Relaxed crystal structures

Ti3Re2Cu (P4/mmm), relaxed in r2SCAN:
{"group": "P4/mmm", "cell": {"a": 3.137, "c": 9.085}, "sites": [["Ti", "1a", 0, 0, 0], ["Ti", "2g", 0, 0, 0.3295], ["Re", "2h", 0.5, 0.5, 0.1736], ["Cu", "1d", 0.5, 0.5, 0.5]]}

Ti3TaIn2 (P4/mmm), relaxed in r2SCAN:
{"group": "P4/mmm", "cell": {"a": 3.318, "c": 10.148}, "sites": [["Ti", "1a", 0, 0, 0], ["Ti", "2g", 0, 0, 0.3526], ["Ta", "1d", 0.5, 0.5, 0.5], ["In", "2h", 0.5, 0.5, 0.1781]]}

Ti3N2H (P-3m1), relaxed in r2SCAN:
{"group": "P-3m1", "cell": {"a": 2.987, "c": 7.331}, "sites": [["Ti", "1a", 0, 0, 0], ["Ti", "2d", "1/3", "2/3", 0.3273], ["N", "2d", "1/3", "2/3", 0.8319], ["H", "1b", 0, 0, 0.5]]}

Ti3ReRh2 (P4/mmm), relaxed in r2SCAN:
{"group": "P4/mmm", "cell": {"a": 3.117, "c": 9.188}, "sites": [["Ti", "1a", 0, 0, 0], ["Ti", "2g", 0, 0, 0.3383], ["Re", "1d", 0.5, 0.5, 0.5], ["Rh", "2h", 0.5, 0.5, 0.1618]]}

Ti3TcZn2 (P4/mmm), relaxed in r2SCAN:
{"group": "P4/mmm", "cell": {"a": 3.144, "c": 9.289}, "sites": [["Ti", "1a", 0, 0, 0], ["Ti", "2g", 0, 0, 0.3435], ["Tc", "1d", 0.5, 0.5, 0.5], ["Zn", "2h", 0.5, 0.5, 0.1731]]}

Ti3FeAs2 (P-4m2), relaxed in r2SCAN:
{"group": "P-4m2", "cell": {"a": 3.641, "c": 6.865}, "sites": [["Ti", "1a", 0, 0, 0], ["Ti", "2g", 0, 0.5, 0.3541], ["Fe", "1b", 0.5, 0.5, 0], ["As", "2g", 0, 0.5, 0.732]]}
